Relaxed structures from a DFT study of interstitial B at the coincidence interface of Al-terminated θ-CuAl2(001) with TiN(001)

They can include metastable forms and reference structures, such as a clean host or a free molecule. Learned potentials proposed many of the starting structures, and made any amorphous part.

A periodic cell (Al48BCu24N32Ti32), relaxed in r2SCAN with the first 28 atoms held:
137
Lattice="6.0007 6.0007 0 -6.0007 6.0007 0 0 0 23.5933" pbc="T T T"
N 0.002 0.001 19.098
Ti 1.493 1.511 19.114
N -2.999 3.001 19.098
N 0.002 3.002 19.076
N 3.002 3.002 19.098
Ti -4.49 4.511 19.114
Ti -1.49 4.492 19.114
Ti 1.511 4.511 19.114
N -2.999 6.002 19.076
N 0.002 6.002 19.098
N 3.002 6.002 19.076
Ti -1.508 7.493 19.114
Ti 1.493 7.511 19.114
Ti 4.493 7.493 19.114
N 0.002 9.002 19.076
Ti -1.49 10.494 19.114
Cu 0.002 0.001 21.013
Cu -2.999 3.001 21.013
Cu 3.002 3.002 21.013
Cu 0.002 6.002 21.013
Al 0.997 2.007 22.212
Al -0.994 3.996 22.212
Al -3.994 5.007 22.212
Al 2.007 5.007 22.212
Al -2.004 6.997 22.212
Al 3.997 6.997 22.212
Al 0.997 8.007 22.212
Al -0.994 9.998 22.212
Al -0.957 2.039 1.025
Al 0.958 3.961 1.026
Al -2.046 5.046 1.019
Al 3.957 5.045 1.023
Al -3.954 6.959 1.02
Al 2.044 6.962 1.022
Al -0.958 8.039 1.025
Al 0.959 9.963 1.021
Cu -3 3 2.241
Cu 3 3.004 2.242
Cu 0.003 6.001 2.243
Cu 5.999 6.001 2.242
Al 0.968 2.031 3.422
Al -0.969 3.971 3.424
Al -3.955 5.047 3.42
Al 2.037 5.037 3.432
Al -2.048 6.956 3.418
Al 3.962 6.965 3.427
Al 0.964 8.034 3.426
Al -0.969 9.971 3.428
Cu -3.003 3.006 4.649
Cu -5.996 6.004 4.651
Cu -0.008 6.003 4.652
Cu -3.003 8.995 4.652
Al -0.963 2.043 5.838
Al 0.959 3.965 5.839
Al -2.052 5.047 5.836
Al 3.962 5.036 5.849
Al -3.952 6.954 5.84
Al 2.034 6.964 5.849
Al -0.958 8.048 5.828
Al 0.953 9.959 5.825
Cu -3.01 3.027 7.077
Cu -5.98 5.996 7.077
Cu -0.028 6.011 7.078
Cu -2.995 8.976 7.08
Al 0.915 2.082 8.122
Al -0.917 3.919 8.116
Al 2.056 5.057 8.146
Al 3.933 6.942 8.141
Al -3.965 5.043 8.215
Al -2.05 6.956 8.215
Al 0.933 8.067 8.174
Al -0.94 9.941 8.178
Cu 2.991 3.057 9.563
Cu 0.057 5.997 9.561
Cu 5.927 6.005 9.559
Cu 2.998 8.944 9.56
B -2.999 5.989 10.072
Al -1.373 7.63 10.75
Al 1.358 10.372 10.749
Al -1.473 1.535 10.788
Al 1.459 1.528 10.755
Al -1.457 4.455 10.757
Al 1.461 4.464 10.789
Al 4.433 4.56 10.795
Al 1.543 7.454 10.796
N -1.509 4.504 12.711
N 1.496 4.499 12.749
N -4.499 7.494 12.709
N -1.506 7.498 12.697
N 4.497 7.501 12.748
N 1.498 10.501 12.697
N 4.494 4.502 12.755
Ti -3.003 5.997 12.768
N 1.498 7.497 12.755
Ti -0.004 2.999 12.856
Ti 2.997 3 12.852
Ti 0 5.999 12.853
Ti 2.996 6.001 12.855
Ti 5.995 5.999 12.852
Ti -0.004 9.002 12.856
Ti 2.997 8.996 12.853
Ti -4.501 4.501 14.85
Ti 1.498 1.498 14.858
N -3.003 3.003 14.898
N -0.002 2.999 14.898
Ti -1.503 4.5 14.859
Ti 1.497 4.5 14.874
Ti 4.497 4.501 14.877
N -6 6 14.896
N -3.003 5.999 14.858
N -0.004 6.001 14.897
N 2.998 6 14.899
Ti -1.504 7.498 14.85
Ti 1.499 7.498 14.877
Ti 4.498 7.501 14.873
N -3.002 8.998 14.896
N -0.002 9 14.9
N 1.5 1.501 17.031
Ti -3.002 3.008 17.004
Ti 0.001 3.001 16.999
N -4.498 4.504 17.029
N -1.501 4.501 17.031
N 1.501 4.502 17.038
Ti -5.992 5.999 17.002
Ti -3 6 16.996
Ti -0.008 6.001 17.002
Ti 3.001 6 17.005
N -1.504 7.498 17.03
N 1.497 7.504 17.037
N 4.499 7.5 17.037
Ti -3 8.992 17.001
Ti 0.001 9.002 17.001
N -1.499 10.5 17.038
Cu -0.001 0.002 23.428
Cu -3 3.001 23.428
Cu 3.001 3.005 23.428
Cu 0.002 6.002 23.428

A periodic cell (Al48BCu24N32Ti32), relaxed in r2SCAN with the first 28 atoms held:
137
Lattice="6.0007 6.0007 0 -6.0007 6.0007 0 0 0 23.5933" pbc="T T T"
N 0.002 0.001 19.098
Ti 1.493 1.511 19.114
N -2.999 3.001 19.098
N 0.002 3.002 19.076
N 3.002 3.002 19.098
Ti -4.49 4.511 19.114
Ti -1.49 4.492 19.114
Ti 1.511 4.511 19.114
N -2.999 6.002 19.076
N 0.002 6.002 19.098
N 3.002 6.002 19.076
Ti -1.508 7.493 19.114
Ti 1.493 7.511 19.114
Ti 4.493 7.493 19.114
N 0.002 9.002 19.076
Ti -1.49 10.494 19.114
Cu 0.002 0.001 21.013
Cu -2.999 3.001 21.013
Cu 3.002 3.002 21.013
Cu 0.002 6.002 21.013
Al 0.997 2.007 22.212
Al -0.994 3.996 22.212
Al -3.994 5.007 22.212
Al 2.007 5.007 22.212
Al -2.004 6.997 22.212
Al 3.997 6.997 22.212
Al 0.997 8.007 22.212
Al -0.994 9.998 22.212
Al -0.964 2.031 1.019
Al 0.94 3.946 0.999
Al -2.053 5.037 0.998
Al 3.947 5.029 1.001
Al -3.973 6.944 1.006
Al 2.038 6.948 1.005
Al -0.968 8.032 1.013
Al 0.941 9.954 1.007
Cu 2.976 2.978 2.205
Cu -0.014 5.985 2.212
Cu 5.978 5.978 2.225
Cu 2.98 8.994 2.212
Al 0.934 1.998 3.404
Al -0.976 3.94 3.39
Al -3.997 5.027 3.414
Al 2.021 5.011 3.39
Al -2.073 6.926 3.369
Al 3.93 6.938 3.392
Al 0.933 8.027 3.394
Al -0.997 9.948 3.393
Cu -0.009 5.968 4.612
Cu -3.03 8.965 4.6
Cu 2.975 8.986 4.599
Cu 5.948 5.96 4.651
Al -0.989 7.972 5.736
Al -0.962 2.022 5.776
Al 0.948 3.924 5.805
Al -2.053 5.034 5.806
Al 3.899 5.003 5.815
Al -4.029 6.899 5.813
Al 2.048 6.934 5.768
Al 0.945 9.923 5.797
Cu -3 3.018 7.011
Cu 0.024 5.969 7.044
Cu -3.049 8.904 7.013
Cu -0.104 11.881 7.13
Al -0.787 9.476 7.977
Al 0.917 2.037 8.15
Al -0.95 3.959 8.158
Al -3.953 5.032 8.165
Al 2.062 5.042 8.157
Al -2.056 6.873 8.159
Al 4.041 7.236 8.197
Al 1.131 7.895 8.226
B 4.208 5.189 8.586
Cu -2.998 8.978 9.538
Cu -0.009 0.037 9.62
Cu -2.992 3.009 9.619
Cu 0.05 5.962 9.582
Al -1.402 7.565 10.749
Al -1.416 1.606 10.835
Al 1.438 4.398 10.79
Al -1.544 4.569 10.786
Al 1.618 7.391 10.812
Al -4.458 7.471 10.786
Al -1.48 10.475 10.753
Al 1.446 10.452 10.782
N -4.497 4.505 12.744
N -1.498 4.51 12.749
N 4.503 4.508 12.739
N -4.496 7.504 12.748
N -1.491 7.507 12.727
N -1.495 1.511 12.773
N 1.503 4.503 12.753
Ti -2.995 6.018 12.846
N 1.507 7.502 12.756
Ti -2.983 9.012 12.849
Ti -0.009 9.011 12.846
Ti -3.002 3.013 12.862
Ti 0.013 3.01 12.866
Ti 0.003 6.006 12.861
Ti 3.015 5.984 12.855
Ti 0 11.995 12.853
N 0.004 0.004 14.902
Ti -1.499 1.508 14.881
N -2.996 3.004 14.904
N 0.003 3.003 14.906
Ti -4.493 4.503 14.875
Ti -1.502 4.505 14.876
Ti 1.497 4.506 14.882
Ti 4.504 4.508 14.876
N -2.998 6.004 14.895
N 0.005 6.004 14.902
N 3.003 6.005 14.899
Ti -4.498 7.501 14.877
Ti -1.493 7.501 14.874
Ti 1.509 7.503 14.876
N -2.996 9.004 14.897
N 0.005 9.004 14.896
N -1.5 1.5 17.042
N 1.501 1.504 17.039
Ti -3.001 3.003 17.007
Ti 0.008 3.002 17.007
N -4.498 4.505 17.039
N -1.497 4.502 17.04
N 1.505 4.504 17.04
Ti -5.997 6 17.009
Ti -2.997 6.007 17.004
Ti 0.001 6.004 17.006
Ti 3.005 5.997 17.006
N -1.5 7.502 17.038
N 1.5 7.506 17.04
Ti -2.997 9.002 17.008
Ti -0.004 9.004 17.004
N -1.496 10.502 17.039
Cu 2.994 2.995 23.41
Cu -0.004 6.001 23.411
Cu 5.994 5.999 23.415
Cu 2.994 8.999 23.416

A periodic cell (Al48BCu24N32Ti32), relaxed in r2SCAN with the first 28 atoms held:
137
Lattice="6.0007 6.0007 0 -6.0007 6.0007 0 0 0 23.5933" pbc="T T T"
N 0.002 0.001 19.098
Ti 1.493 1.511 19.114
N -2.999 3.001 19.098
N 0.002 3.002 19.076
N 3.002 3.002 19.098
Ti -4.49 4.511 19.114
Ti -1.49 4.492 19.114
Ti 1.511 4.511 19.114
N -2.999 6.002 19.076
N 0.002 6.002 19.098
N 3.002 6.002 19.076
Ti -1.508 7.493 19.114
Ti 1.493 7.511 19.114
Ti 4.493 7.493 19.114
N 0.002 9.002 19.076
Ti -1.49 10.494 19.114
Cu 0.002 0.001 21.013
Cu -2.999 3.001 21.013
Cu 3.002 3.002 21.013
Cu 0.002 6.002 21.013
Al 0.997 2.007 22.212
Al -0.994 3.996 22.212
Al -3.994 5.007 22.212
Al 2.007 5.007 22.212
Al -2.004 6.997 22.212
Al 3.997 6.997 22.212
Al 0.997 8.007 22.212
Al -0.994 9.998 22.212
Al -0.944 2.045 1.024
Al 0.97 3.965 1.027
Al -2.025 5.048 1.027
Al 3.975 5.051 1.029
Al -3.944 6.971 1.026
Al 2.061 6.974 1.024
Al -0.937 8.055 1.02
Al 0.977 9.972 1.04
Cu 0.026 6.015 2.237
Cu -2.974 9.014 2.239
Cu -2.974 3.013 2.25
Cu -5.974 6.015 2.254
Al 0.999 2.055 3.441
Al -0.929 3.986 3.432
Al -3.924 5.061 3.432
Al 2.074 5.054 3.416
Al -1.997 6.99 3.43
Al 4.006 6.993 3.443
Al 0.997 8.055 3.435
Al -0.93 9.985 3.44
Cu 0.047 6.02 4.643
Cu -2.959 3.029 4.668
Cu -5.957 6.025 4.671
Cu -2.96 9.027 4.651
Al 3.993 5.071 5.837
Al 2.107 6.968 5.821
Al -0.913 8.067 5.829
Al -0.897 2.083 5.86
Al 1.02 3.992 5.868
Al -1.98 5.068 5.851
Al -3.91 7.001 5.858
Al 1.013 9.998 5.852
Cu -2.917 3.045 7.095
Cu 0.059 6.035 7.079
Cu -5.935 6.06 7.098
Cu -2.936 9.029 7.105
Al -2.041 6.921 8.144
Al 1.068 8.076 8.108
Al -0.897 10.046 8.133
Al -0.864 3.997 8.248
Al -3.892 5.09 8.232
Al 2.115 5.079 8.215
Al 3.992 6.975 8.235
Al 1.031 2.106 8.255
Cu 0.068 0.07 9.595
Cu -2.92 3.065 9.591
Cu 0.03 6.056 9.612
Cu -2.885 8.95 9.683
Al -0.49 8.448 10.123
Al 4.134 4.963 10.63
Al 1.988 7.116 10.612
Al -1.194 1.807 10.736
Al 1.259 4.239 10.722
Al 1.336 10.334 10.745
Al -1.669 4.773 10.786
Al -4.296 7.362 10.825
B -1.899 7.181 11.281
N -1.488 1.519 12.725
N -1.519 4.506 12.742
N 1.484 4.496 12.721
N 4.481 4.51 12.659
N -1.547 7.477 12.717
N 1.506 7.488 12.661
N 1.469 10.476 12.707
N 1.489 1.488 12.769
Ti 2.995 3.052 12.81
Ti 0.04 6.009 12.804
Ti 5.953 5.986 12.829
Ti 0.019 9.017 12.827
Ti 2.986 8.963 12.824
Ti -0.007 3.012 12.884
Ti -3.065 5.938 12.886
Ti 2.994 6.005 12.878
Ti -1.49 1.513 14.871
N -0.005 3.001 14.913
N 2.991 2.998 14.88
Ti -1.506 4.51 14.872
Ti 1.482 4.489 14.871
Ti 4.485 4.489 14.855
N -3.013 5.994 14.913
N -0.008 5.998 14.875
N 2.996 6 14.91
N 5.99 5.996 14.889
Ti -4.499 7.501 14.875
Ti -1.512 7.499 14.852
Ti 1.483 7.491 14.856
N -0.016 8.989 14.883
N 2.992 8.995 14.885
Ti 1.478 10.488 14.861
N 1.496 1.501 17.039
Ti -0.006 2.998 17
Ti 3.003 3.003 17.002
N -1.503 4.499 17.037
N 1.501 4.503 17.036
N 4.5 4.499 17.032
Ti -3 5.997 17.002
Ti 0 6.003 17.001
Ti 3.001 6.003 16.994
Ti 5.993 5.994 17.004
N -1.505 7.498 17.017
N 1.496 7.503 17.032
N 4.495 7.498 17.037
Ti -0.001 9 16.991
Ti 2.994 8.995 17.003
N 1.499 10.501 17.032
Cu -2.993 3.009 23.43
Cu 3.007 3.008 23.427
Cu -5.993 6.004 23.433
Cu 0.009 6.006 23.427

A periodic cell (Al48BCu24N32Ti32), relaxed in r2SCAN with the first 28 atoms held:
137
Lattice="6.0007 6.0007 0 -6.0007 6.0007 0 0 0 23.5933" pbc="T T T"
N 0.002 0.001 19.098
Ti 1.493 1.511 19.114
N -2.999 3.001 19.098
N 0.002 3.002 19.076
N 3.002 3.002 19.098
Ti -4.49 4.511 19.114
Ti -1.49 4.492 19.114
Ti 1.511 4.511 19.114
N -2.999 6.002 19.076
N 0.002 6.002 19.098
N 3.002 6.002 19.076
Ti -1.508 7.493 19.114
Ti 1.493 7.511 19.114
Ti 4.493 7.493 19.114
N 0.002 9.002 19.076
Ti -1.49 10.494 19.114
Cu 0.002 0.001 21.013
Cu -2.999 3.001 21.013
Cu 3.002 3.002 21.013
Cu 0.002 6.002 21.013
Al 0.997 2.007 22.212
Al -0.994 3.996 22.212
Al -3.994 5.007 22.212
Al 2.007 5.007 22.212
Al -2.004 6.997 22.212
Al 3.997 6.997 22.212
Al 0.997 8.007 22.212
Al -0.994 9.998 22.212
Al -0.951 2.04 0.996
Al 0.958 3.957 1.009
Al -2.047 5.042 1.003
Al 3.951 5.039 1.003
Al -3.956 6.953 1.002
Al 2.042 6.953 0.997
Al -0.953 8.039 1.011
Al 0.952 9.952 0.996
Cu -0.004 5.99 2.222
Cu -3.003 8.99 2.224
Cu 3.001 8.989 2.2
Cu -0.005 11.994 2.201
Al 0.955 2.029 3.389
Al -0.959 3.95 3.383
Al -3.962 5.03 3.374
Al 2.03 5.022 3.414
Al 3.956 6.947 3.377
Al -2.036 6.957 3.404
Al 0.963 8.018 3.388
Al -0.975 9.959 3.391
Cu 0.004 5.988 4.631
Cu -3.004 8.995 4.632
Cu 3.004 8.986 4.588
Cu -0.003 11.995 4.593
Al 0.89 9.883 5.689
Al -0.951 2.034 5.787
Al 0.965 3.957 5.837
Al -2.017 5.026 5.763
Al 3.96 5.03 5.815
Al 2.048 6.944 5.808
Al -3.963 6.975 5.766
Al -0.969 8.023 5.818
Cu 5.981 5.992 7.023
Cu 3.006 8.971 7.01
Cu 0.001 5.992 7.071
Cu -2.999 8.99 7.071
Al -3.92 5.067 7.746
Al 0.934 2.034 8.109
Al -0.937 3.919 8.095
Al 2.106 5.097 8.137
Al 3.987 6.976 8.137
Al 0.973 8.065 8.129
Al -0.928 9.961 8.148
Al -1.999 6.993 8.153
Cu -2.991 3.101 9.607
Cu 3.035 3.071 9.572
Cu 0.081 6.048 9.576
Cu -5.864 5.953 9.651
Al -3.405 5.571 10.1
Al 1.311 1.806 10.795
Al -1.179 4.304 10.787
Al 1.6 4.601 10.803
Al -1.508 7.5 10.767
Al 4.477 7.464 10.783
Al 1.425 7.697 10.806
Al -1.396 10.482 10.81
B 1.201 10.224 11.293
N 1.499 1.507 12.736
N -1.496 4.505 12.732
N -1.519 7.49 12.73
N 1.476 10.49 12.734
Ti -0.022 0.028 12.837
N -1.502 1.507 12.77
Ti -2.975 2.989 12.835
N 1.512 4.52 12.775
N 4.499 4.503 12.769
Ti -2.967 6.036 12.829
N 1.496 7.51 12.762
Ti 0.001 3.006 12.892
Ti 2.997 3.013 12.861
Ti 0.009 6.003 12.857
Ti 3.005 6.014 12.867
Ti -0.052 8.964 12.862
N -0.001 0.003 14.894
Ti 1.495 1.495 14.876
N -3.002 3.004 14.892
N 0.002 3.005 14.924
N 2.998 3.002 14.906
Ti -1.51 4.499 14.873
Ti 1.509 4.514 14.892
Ti 4.506 4.507 14.887
N -3.008 5.997 14.889
N -0.001 6.004 14.903
N 3.001 6.007 14.905
Ti -1.51 7.497 14.875
Ti 1.502 7.514 14.886
Ti 4.494 7.5 14.89
N -0.003 9.002 14.912
Ti 1.497 10.503 14.855
N -1.501 1.5 17.044
N 1.499 1.505 17.041
Ti -3 3.006 17.008
Ti 0.003 3.004 17.006
N -4.5 4.503 17.022
N -1.498 4.502 17.04
N 1.502 4.505 17.045
Ti -5.995 6.002 17.008
Ti -2.999 6.002 17.001
Ti -0.004 6.001 17.009
Ti 2.999 6 17.008
N -1.501 7.501 17.038
N 1.497 7.506 17.042
Ti -3.002 8.998 17.009
Ti 0.002 9.002 17.012
N -1.498 10.501 17.043
Cu -3 3.001 23.408
Cu -0.001 6 23.416
Cu 5.999 6 23.408
Cu -3 9 23.419

A periodic cell (Al48BCu24N32Ti32), relaxed in r2SCAN with the first 28 atoms held:
137
Lattice="6.0007 6.0007 0 -6.0007 6.0007 0 0 0 23.5933" pbc="T T T"
N 0.002 0.001 19.098
Ti 1.493 1.511 19.114
N -2.999 3.001 19.098
N 0.002 3.002 19.076
N 3.002 3.002 19.098
Ti -4.49 4.511 19.114
Ti -1.49 4.492 19.114
Ti 1.511 4.511 19.114
N -2.999 6.002 19.076
N 0.002 6.002 19.098
N 3.002 6.002 19.076
Ti -1.508 7.493 19.114
Ti 1.493 7.511 19.114
Ti 4.493 7.493 19.114
N 0.002 9.002 19.076
Ti -1.49 10.494 19.114
Cu 0.002 0.001 21.013
Cu -2.999 3.001 21.013
Cu 3.002 3.002 21.013
Cu 0.002 6.002 21.013
Al 0.997 2.007 22.212
Al -0.994 3.996 22.212
Al -3.994 5.007 22.212
Al 2.007 5.007 22.212
Al -2.004 6.997 22.212
Al 3.997 6.997 22.212
Al 0.997 8.007 22.212
Al -0.994 9.998 22.212
Al -0.95 2.059 0.954
Al 0.953 3.958 0.99
Al -2.042 5.05 0.989
Al 3.946 5.051 0.956
Al -3.941 6.962 0.957
Al 2.048 6.964 0.989
Al -0.953 8.046 0.99
Al 0.951 9.947 0.955
Cu 0.003 0.006 2.117
Cu -2.997 3.007 2.157
Cu 3.004 3.008 2.157
Cu 0.003 6.005 2.229
Al 0.967 2.062 3.299
Al -3.941 5.044 3.296
Al 3.949 6.974 3.297
Al -0.961 9.957 3.301
Al -0.965 3.972 3.386
Al 2.044 5.044 3.384
Al -2.038 6.974 3.384
Al 0.97 8.046 3.382
Cu 0.004 0.011 4.427
Cu -2.998 3.01 4.542
Cu 3.004 3.01 4.544
Cu 0.002 6.012 4.633
Al -0.947 2.101 5.66
Al 3.919 5.058 5.656
Al -3.913 6.966 5.66
Al 0.955 9.93 5.659
Al 0.975 3.987 5.791
Al -2.031 5.04 5.792
Al 2.033 6.983 5.793
Al -0.965 8.047 5.793
Cu -0.001 0.015 6.687
Cu -2.998 3.011 6.974
Cu 3.009 3.014 6.977
Cu 0.001 6.018 7.061
Al 0.944 2.138 7.942
Al -3.902 5.064 7.949
Al 3.889 6.949 7.946
Al -0.936 9.927 7.955
Al -0.974 3.957 8.16
Al 2.061 5.042 8.165
Al -2.071 6.972 8.154
Al 0.967 8.082 8.159
Cu 0.013 0.055 8.889
Cu 2.999 3.005 9.542
Cu 2.998 8.999 9.544
Cu -0.007 6.005 9.57
B -0.006 11.989 10.737
Al 1.459 1.504 10.795
Al 1.418 4.414 10.766
Al -4.511 4.514 10.8
Al -1.587 4.567 10.768
Al 1.564 7.443 10.769
Al 4.485 7.457 10.799
Al -1.448 7.574 10.77
Al -1.489 10.504 10.807
N -1.511 4.497 12.74
N 1.495 4.495 12.738
N -1.508 7.504 12.74
N 1.499 7.499 12.741
N 1.511 1.515 12.793
N 4.477 4.48 12.798
N 4.477 7.516 12.794
N 1.511 10.482 12.796
Ti -0.015 3.009 12.875
Ti 2.994 2.996 12.901
Ti -2.997 6.005 12.878
Ti -0.007 5.998 12.851
Ti 2.982 5.993 12.878
Ti 0.002 8.988 12.88
Ti 2.995 9.001 12.9
Ti 0.001 11.998 12.858
Ti 1.489 1.495 14.911
N -0.004 2.999 14.912
N 2.997 2.999 14.918
Ti -1.503 4.502 14.884
Ti 1.493 4.5 14.884
Ti 4.501 4.505 14.912
N -3.003 5.999 14.913
N -0.003 6 14.9
N 2.997 5.999 14.914
N 5.997 5.999 14.945
Ti -1.501 7.5 14.884
Ti 1.496 7.495 14.885
Ti 4.502 7.493 14.911
N -0.003 8.998 14.914
N 2.997 9 14.918
Ti 1.49 10.505 14.912
Ti -0.001 0 17.025
Ti 0.002 3.004 17.008
Ti 2.999 2.999 17.01
N -1.499 4.5 17.046
N 1.5 4.503 17.045
Ti -2.997 5.999 17.008
Ti -0.001 6 17.012
Ti 2.996 6 17.008
N -1.502 7.498 17.045
N 1.496 7.502 17.046
Ti 0.001 8.996 17.009
Ti 2.999 8.999 17.011
N 1.498 1.502 17.054
N -4.499 4.502 17.055
N 4.498 7.499 17.054
N -1.499 10.5 17.055
Cu 0.003 0.002 23.374
Cu -3 3.005 23.384
Cu 3.001 3.005 23.384
Cu 0.002 6.003 23.425

A slab (Al48BCu24N32Ti32), relaxed in r2SCAN with the first 28 atoms held:
137
Lattice="6.0007 6.0007 0 -6.0007 6.0007 0 0 0 34.26" pbc="T T F"
N 0.001 3.001 12.831
N -2.999 6.002 12.831
N 3.002 6.001 12.831
N 0.001 9.002 12.831
N 0.001 0.001 12.852
Ti 1.492 1.51 12.868
N -2.999 3.001 12.852
N 3.002 3.001 12.852
Ti -4.491 4.51 12.868
Ti -1.49 4.492 12.868
Ti 1.51 4.51 12.868
N 0.001 6.001 12.852
Ti -1.508 7.493 12.868
Ti 1.492 7.511 12.868
Ti 4.493 7.492 12.868
Ti -1.49 10.493 12.868
Cu 0.001 0.001 14.768
Cu -2.999 3.001 14.768
Cu 3.002 3.001 14.768
Cu 0.001 6.001 14.768
Al 0.996 2.006 15.966
Al -0.994 3.996 15.966
Al -3.994 5.006 15.966
Al 2.007 5.006 15.966
Al -2.004 6.997 15.966
Al 3.997 6.996 15.966
Al 0.996 8.007 15.966
Al -0.994 9.997 15.966
N -1.498 1.501 6.493
N 1.502 1.501 6.494
N -4.499 4.501 6.493
N -1.498 4.501 6.494
N 1.502 4.501 6.492
N -1.498 7.502 6.492
N 1.502 7.502 6.493
N -1.498 10.502 6.493
Ti -2.999 3.001 6.655
Ti 0.002 3.001 6.654
Ti -5.999 6.001 6.655
Ti -2.998 6.001 6.654
Ti 0.002 6.002 6.655
Ti 3.002 6.001 6.654
Ti -2.998 9.002 6.655
Ti 0.002 9.001 6.654
N 0.002 0.001 8.643
N -2.999 3.001 8.643
N 0.002 3.001 8.63
N 3.002 3.001 8.643
N -2.999 6.001 8.631
N 0.002 6.001 8.643
N 3.002 6.001 8.631
N 0.002 9.002 8.631
Ti -1.499 1.499 8.662
Ti 1.502 1.501 8.662
Ti -4.499 4.502 8.662
Ti -1.498 4.501 8.662
Ti 1.502 4.503 8.661
Ti -1.499 7.501 8.662
Ti 1.502 7.502 8.662
Ti -1.498 10.501 8.662
Ti 0.001 3.001 10.745
Ti -2.999 6.001 10.745
Ti 3.002 6.001 10.746
Ti 0.001 9.002 10.745
Ti 0.002 0.001 10.752
N 1.5 1.502 10.802
Ti -2.998 3.001 10.753
Ti 3.001 3.001 10.752
N -4.498 4.503 10.803
N -1.497 4.499 10.802
N 1.503 4.503 10.803
Ti 0.001 6.001 10.752
N -1.5 7.5 10.803
N 1.5 7.503 10.802
N 4.5 7.5 10.803
N -1.497 10.5 10.802
Cu -0.001 -0.001 17.176
Cu -2.998 3 17.175
Cu 0.002 6.001 17.171
Cu -3 9 17.171
Al 0.954 3.954 18.346
Al -2.045 5.044 18.346
Al -3.954 6.956 18.347
Al 2.049 6.956 18.349
Al -0.948 2.047 18.356
Al 3.957 5.043 18.352
Al -0.951 8.044 18.353
Al 0.954 9.954 18.36
Cu -2.995 3 19.574
Cu -5.997 6.002 19.575
Cu 0.002 5.997 19.566
Cu -2.999 8.997 19.566
Al 0.958 2.034 20.746
Al -0.96 3.954 20.744
Al 2.041 5.034 20.734
Al -2.048 6.947 20.735
Al 0.96 8.04 20.744
Al -0.952 9.954 20.741
Al -3.958 5.035 20.759
Al 3.962 6.957 20.751
Cu -0.001 5.988 21.949
Cu -3.004 8.993 21.948
Cu 3.003 8.993 21.968
Cu 0.001 11.996 21.969
Al 0.943 3.934 23.136
Al 3.967 5.042 23.136
Al 2.052 6.957 23.134
Al -0.955 8.038 23.12
Al 0.947 9.94 23.149
Al -0.976 2.016 23.181
Al -2.043 5.031 23.151
Al -3.96 6.949 23.151
Cu 2.994 3.005 24.332
Cu 0.016 5.986 24.332
Cu 2.989 8.991 24.393
Cu -0.001 11.981 24.393
Al -3.916 5.073 25.418
Al 0.929 2.026 25.525
Al -0.964 3.926 25.525
Al 2.059 5.049 25.499
Al -1.965 7.026 25.511
Al 3.969 6.96 25.549
Al 0.922 8.026 25.499
Al -0.963 9.917 25.496
Cu 2.979 2.979 26.78
Cu -0.011 5.973 26.783
Cu 2.899 9.082 26.959
Cu 0.091 11.893 26.959
B -4.023 4.969 27.592
Al 0.927 3.917 27.748
Al 3.892 5.06 27.748
Al 2.076 6.878 27.744
Al -0.929 2.063 27.781
Al 0.502 9.505 27.826
Al -1.928 5.079 27.886
Al -3.916 7.067 27.891
Al -1.276 7.717 28.135
